Relaxed crystal structures

Ca2MgCd (Fm-3m), relaxed in PBE:
{"group": "Fm-3m", "cell": {"a": 7.797}, "sites": [["Cd", "4a", 0, 0, 0], ["Mg", "4b", 0.5, 0.5, 0.5], ["Ca", "8c", 0.25, 0.25, 0.25]]}

CaMgCd2 (Fm-3m), relaxed in r2SCAN:
{"group": "Fm-3m", "cell": {"a": 7.261}, "sites": [["Ca", "4a", 0, 0, 0], ["Mg", "4b", 0.5, 0.5, 0.5], ["Cd", "8c", 0.25, 0.25, 0.25]]}

LiCa2In (Fm-3m), relaxed in PBE:
{"group": "Fm-3m", "cell": {"a": 7.734}, "sites": [["In", "4a", 0, 0, 0], ["Li", "4b", 0.5, 0.5, 0.5], ["Ca", "8c", 0.25, 0.25, 0.25]]}

CaZn (Pm-3m), relaxed in PBE:
{"group": "Pm-3m", "cell": {"a": 3.683}, "sites": [["Ca", "1a", 0, 0, 0], ["Zn", "1b", 0.5, 0.5, 0.5]]}

CaCd3 (Pm-3m), relaxed in PBE:
{"group": "Pm-3m", "cell": {"a": 4.672}, "sites": [["Ca", "1a", 0, 0, 0], ["Cd", "3c", 0, 0.5, 0.5]]}

CaMg3Hg4 (Im-3m), relaxed in r2SCAN:
{"group": "Im-3m", "cell": {"a": 7.078}, "sites": [["Ca", "2a", 0, 0, 0], ["Mg", "6b", 0, 0.5, 0.5], ["Hg", "8c", 0.25, 0.25, 0.25]]}
